Relaxed structures from a DFT study of the reaction H* + H* → H2(g) (recombinative desorption) at two neighbouring top atoms (Ga-H and Ga-H) on H-covered GaN(0001), with one Al atom in the nearest like top site that isn't bonded to the site

They can include metastable forms and reference structures, such as a clean host or a free molecule. Learned potentials proposed many of the starting structures, and made any amorphous part.

A slab (AlB3F9Ga47H18N48), relaxed in r2SCAN+rVV10 with the first 45 atoms held:
126
Lattice="11.0051 0 0 -5.5026 9.5307 0 0 0 25" pbc="T T F"
F 3.091 1.156 6
F 8.459 2.099 6
F -0.544 3.099 6
F -2.412 4.332 6
F 2.956 5.276 6
F 4.958 6.276 6
F 3.091 7.509 6
F -2.546 8.453 6
F -0.544 9.453 6
B 3.668 0 6.457
B -1.834 3.177 6.457
B 3.668 6.354 6.457
H 9.171 0 6.987
H 0.917 1.588 6.987
H 6.42 1.588 6.987
H 3.668 3.177 6.987
H 0.917 4.765 6.987
H 6.42 4.765 6.987
H -1.834 6.354 6.987
H -4.585 7.942 6.987
H 0.917 7.942 6.987
N 3.668 0 7.997
N 9.171 0 7.997
N 0.917 1.588 7.997
N 6.42 1.588 7.997
N -1.834 3.177 7.997
N 3.668 3.177 7.997
N 0.917 4.765 7.997
N 6.42 4.765 7.997
N -1.834 6.354 7.997
N 3.668 6.354 7.997
N -4.585 7.942 7.997
N 0.917 7.942 7.997
Ga 1.834 0 8.635
Ga 7.337 0 8.635
Ga -0.917 1.588 8.635
Ga 4.586 1.588 8.635
Ga 1.834 3.177 8.635
Ga 7.337 3.177 8.635
Ga -0.917 4.765 8.635
Ga 4.585 4.765 8.635
Ga -3.668 6.354 8.635
Ga 1.834 6.354 8.635
Ga -0.917 7.942 8.635
Ga 4.585 7.942 8.635
N 1.83 0 10.58
N 7.337 0 10.565
N -0.915 1.585 10.58
N 4.587 1.592 10.579
N 1.834 3.177 10.566
N 7.333 3.177 10.579
N -0.915 4.769 10.58
N 4.588 4.762 10.579
N -3.668 6.354 10.566
N 1.83 6.353 10.58
N -0.915 7.939 10.58
N 4.588 7.946 10.58
Ga 3.669 0 11.224
Ga 9.17 0 11.226
Ga 0.918 1.589 11.227
Ga 6.42 1.587 11.223
Ga -1.834 3.177 11.224
Ga 3.667 3.177 11.226
Ga 0.917 4.764 11.227
Ga 6.42 4.767 11.226
Ga -1.835 6.354 11.227
Ga 3.668 6.354 11.224
Ga -4.585 7.942 11.227
Ga 0.918 7.943 11.226
N 3.669 0 13.188
N 9.164 0 13.162
N 0.921 1.594 13.162
N 6.423 1.582 13.157
N -1.834 3.177 13.188
N 3.662 3.177 13.161
N 0.919 4.76 13.163
N 6.423 4.771 13.161
N -1.84 6.354 13.162
N 3.669 6.354 13.187
N -4.581 7.937 13.163
N 0.921 7.948 13.162
Ga 1.809 0 13.808
Ga -0.903 1.565 13.807
Ga 4.598 1.612 13.8
Ga 7.31 3.178 13.8
Ga 4.599 4.742 13.806
Ga -0.905 4.788 13.808
Ga 1.807 6.354 13.806
Ga -0.903 7.919 13.807
Ga 4.599 7.966 13.806
Ga 1.834 3.177 13.855
Ga -3.668 6.354 13.855
Ga 1.835 9.528 13.853
N 1.818 0.002 15.767
N 7.318 0.032 15.766
N -0.906 1.567 15.764
N 4.631 1.607 15.764
N 7.298 3.147 15.764
N 1.839 3.176 15.764
N 4.597 4.745 15.763
N -0.911 4.781 15.767
N 7.335 6.349 15.764
N 1.809 6.358 15.763
N -0.904 7.922 15.765
N 4.594 7.967 15.763
Ga 3.678 0.006 16.045
Ga 9.161 3.172 16.043
Ga 3.668 6.355 16.042
Al 6.429 1.572 16.442
Ga 9.137 0.004 16.522
Ga 0.929 1.611 16.523
Ga 3.65 3.174 16.521
Ga 0.93 4.744 16.52
Ga 6.432 4.78 16.521
Ga -1.859 6.354 16.523
Ga -4.573 7.921 16.52
Ga 0.931 7.974 16.523
H 6.423 1.581 18.03
H 0.912 1.584 18.069
H 3.67 3.173 18.066
H 0.915 4.772 18.067
H 6.423 4.761 18.066
H -1.828 6.357 18.069
H -4.589 7.947 18.067
H 0.925 7.929 18.067
H 3.676 9.518 18.067

A slab (AlB3F9Ga47H16N48), relaxed in r2SCAN+rVV10 with the first 45 atoms held:
124
Lattice="11.0051 0 0 -5.5026 9.5307 0 0 0 25" pbc="T T F"
F 3.091 1.156 6
F 8.459 2.099 6
F -0.544 3.099 6
F -2.412 4.332 6
F 2.956 5.276 6
F 4.958 6.276 6
F 3.091 7.509 6
F -2.546 8.453 6
F -0.544 9.453 6
B 3.668 0 6.457
B -1.834 3.177 6.457
B 3.668 6.354 6.457
H 9.171 0 6.987
H 0.917 1.588 6.987
H 6.42 1.588 6.987
H 3.668 3.177 6.987
H 0.917 4.765 6.987
H 6.42 4.765 6.987
H -1.834 6.354 6.987
H -4.585 7.942 6.987
H 0.917 7.942 6.987
N 3.668 0 7.997
N 9.171 0 7.997
N 0.917 1.588 7.997
N 6.42 1.588 7.997
N -1.834 3.177 7.997
N 3.668 3.177 7.997
N 0.917 4.765 7.997
N 6.42 4.765 7.997
N -1.834 6.354 7.997
N 3.668 6.354 7.997
N -4.585 7.942 7.997
N 0.917 7.942 7.997
Ga 1.834 0 8.635
Ga 7.337 0 8.635
Ga -0.917 1.588 8.635
Ga 4.586 1.588 8.635
Ga 1.834 3.177 8.635
Ga 7.337 3.177 8.635
Ga -0.917 4.765 8.635
Ga 4.585 4.765 8.635
Ga -3.668 6.354 8.635
Ga 1.834 6.354 8.635
Ga -0.917 7.942 8.635
Ga 4.585 7.942 8.635
N 7.342 0.001 10.568
N 4.591 1.591 10.577
N 10.087 1.583 10.579
N 1.833 3.179 10.566
N 7.334 3.18 10.584
N -0.925 4.769 10.576
N 4.59 4.764 10.579
N 1.835 6.362 10.577
N 7.333 6.351 10.569
N -0.913 7.935 10.578
N 4.584 7.946 10.585
N -3.673 9.526 10.577
Ga 9.173 0.002 11.24
Ga 0.914 1.584 11.217
Ga 6.426 1.588 11.225
Ga -1.832 3.173 11.233
Ga 3.673 3.178 11.216
Ga 0.909 4.779 11.204
Ga 6.418 4.765 11.239
Ga -1.84 6.355 11.23
Ga 3.671 6.351 11.232
Ga 0.919 7.948 11.229
Ga 6.417 7.937 11.228
Ga -1.833 9.527 11.217
N 0.9 4.793 13.126
N 9.176 0.004 13.184
N 0.922 1.588 13.15
N 6.432 1.583 13.158
N -1.824 3.167 13.205
N 3.666 3.173 13.15
N 6.414 4.763 13.184
N 3.672 6.34 13.204
N -1.85 6.359 13.167
N 6.418 7.93 13.163
N 0.921 7.959 13.167
N -1.831 9.526 13.176
Ga -0.879 1.562 13.846
Ga 4.601 1.601 13.785
Ga 1.817 3.205 13.769
Ga 7.318 3.174 13.815
Ga 4.59 4.722 13.842
Ga -0.911 4.794 13.805
Ga 1.805 6.362 13.803
Ga -0.905 7.922 13.816
Ga 4.599 7.957 13.82
Ga -3.688 9.524 13.794
Ga 7.345 0.003 13.866
Ga 7.329 6.352 13.866
N 4.645 1.588 15.745
N 1.791 3.26 15.654
N -3.676 9.509 15.747
N 7.339 0.042 15.781
N -0.839 1.567 15.847
N 7.319 3.141 15.779
N 4.565 4.688 15.846
N -0.928 4.795 15.76
N 7.317 6.337 15.777
N 1.806 6.381 15.756
N -0.903 7.921 15.776
N 4.589 7.945 15.777
Ga 3.678 0.002 16.087
Ga -1.819 3.166 16.066
Ga 3.659 6.331 16.064
Al 6.437 1.575 16.444
Ga 1.089 1.652 16.529
Ga 3.539 3.06 16.505
Ga 0.908 4.782 16.492
Ga 6.431 4.758 16.548
Ga -1.872 6.356 16.527
Ga 6.425 7.916 16.524
Ga 0.935 7.984 16.528
Ga 3.656 9.526 16.549
H 6.393 1.6 18.034
H 0.902 4.797 18.038
H 6.453 4.746 18.095
H -1.839 6.355 18.074
H 0.93 7.937 18.073
H -4.586 7.968 18.071
H 3.676 9.482 18.095

A slab (AlB3F9Ga47H16N48), relaxed in r2SCAN+rVV10 with the first 45 atoms held:
124
Lattice="11.0051 0 0 -5.5026 9.5307 0 0 0 25" pbc="T T F"
F 3.091 1.156 6
F 8.459 2.099 6
F -0.544 3.099 6
F -2.412 4.332 6
F 2.956 5.276 6
F 4.958 6.276 6
F 3.091 7.509 6
F -2.546 8.453 6
F -0.544 9.453 6
B 3.668 0 6.457
B -1.834 3.177 6.457
B 3.668 6.354 6.457
H 9.171 0 6.987
H 0.917 1.588 6.987
H 6.42 1.588 6.987
H 3.668 3.177 6.987
H 0.917 4.765 6.987
H 6.42 4.765 6.987
H -1.834 6.354 6.987
H -4.585 7.942 6.987
H 0.917 7.942 6.987
N 3.668 0 7.997
N 9.171 0 7.997
N 0.917 1.588 7.997
N 6.42 1.588 7.997
N -1.834 3.177 7.997
N 3.668 3.177 7.997
N 0.917 4.765 7.997
N 6.42 4.765 7.997
N -1.834 6.354 7.997
N 3.668 6.354 7.997
N -4.585 7.942 7.997
N 0.917 7.942 7.997
Ga 1.834 0 8.635
Ga 7.337 0 8.635
Ga -0.917 1.588 8.635
Ga 4.586 1.588 8.635
Ga 1.834 3.177 8.635
Ga 7.337 3.177 8.635
Ga -0.917 4.765 8.635
Ga 4.585 4.765 8.635
Ga -3.668 6.354 8.635
Ga 1.834 6.354 8.635
Ga -0.917 7.942 8.635
Ga 4.585 7.942 8.635
N 7.338 0 10.565
N -0.915 1.584 10.58
N 4.588 1.592 10.578
N 1.834 3.177 10.566
N 7.333 3.178 10.58
N -0.918 4.769 10.578
N 4.588 4.762 10.579
N -3.669 6.353 10.566
N 1.831 6.356 10.579
N -0.914 7.938 10.579
N 4.587 7.946 10.58
N -3.673 9.529 10.579
Ga 9.17 0 11.23
Ga 0.917 1.588 11.225
Ga 6.422 1.587 11.224
Ga -1.833 3.176 11.226
Ga 3.669 3.178 11.224
Ga 0.915 4.769 11.221
Ga 6.42 4.766 11.229
Ga -1.836 6.354 11.229
Ga 3.669 6.353 11.226
Ga 0.918 7.945 11.228
Ga 6.419 7.94 11.228
Ga -1.834 9.529 11.222
N 9.167 0 13.167
N 0.921 1.592 13.162
N 6.427 1.583 13.157
N -1.831 3.175 13.192
N 3.664 3.176 13.161
N 0.914 4.769 13.153
N 6.422 4.769 13.166
N -1.843 6.356 13.165
N 3.668 6.35 13.191
N 6.421 7.935 13.163
N 0.92 7.951 13.164
N -1.833 9.529 13.184
Ga -0.9 1.563 13.816
Ga 4.6 1.608 13.796
Ga 1.829 3.186 13.832
Ga 7.313 3.177 13.806
Ga 4.598 4.739 13.815
Ga -0.906 4.79 13.809
Ga 1.806 6.356 13.807
Ga -0.904 7.92 13.812
Ga 4.598 7.963 13.811
Ga -3.692 9.527 13.804
Ga 7.34 -0.001 13.859
Ga 7.335 6.353 13.86
N 1.823 3.205 15.741
N 7.324 0.033 15.772
N -0.899 1.564 15.787
N 4.64 1.596 15.76
N 7.304 3.147 15.769
N 4.597 4.737 15.785
N -0.916 4.786 15.767
N 7.332 6.346 15.769
N 1.807 6.366 15.763
N -0.904 7.92 15.77
N 4.591 7.961 15.768
N -3.68 9.519 15.765
Ga 3.679 0.004 16.061
Ga 9.167 3.173 16.053
Ga 3.664 6.349 16.052
Al 6.435 1.573 16.445
Ga 0.965 1.618 16.533
Ga 3.628 3.146 16.533
Ga 0.921 4.759 16.521
Ga 6.435 4.774 16.531
Ga -1.863 6.356 16.526
Ga 6.427 7.915 16.524
Ga 0.931 7.977 16.526
Ga 3.638 9.528 16.533
H 6.424 1.588 18.035
H 0.898 4.799 18.067
H 6.441 4.758 18.078
H -1.832 6.358 18.072
H 0.925 7.933 18.071
H 6.41 7.941 18.071
H 3.673 9.502 18.079
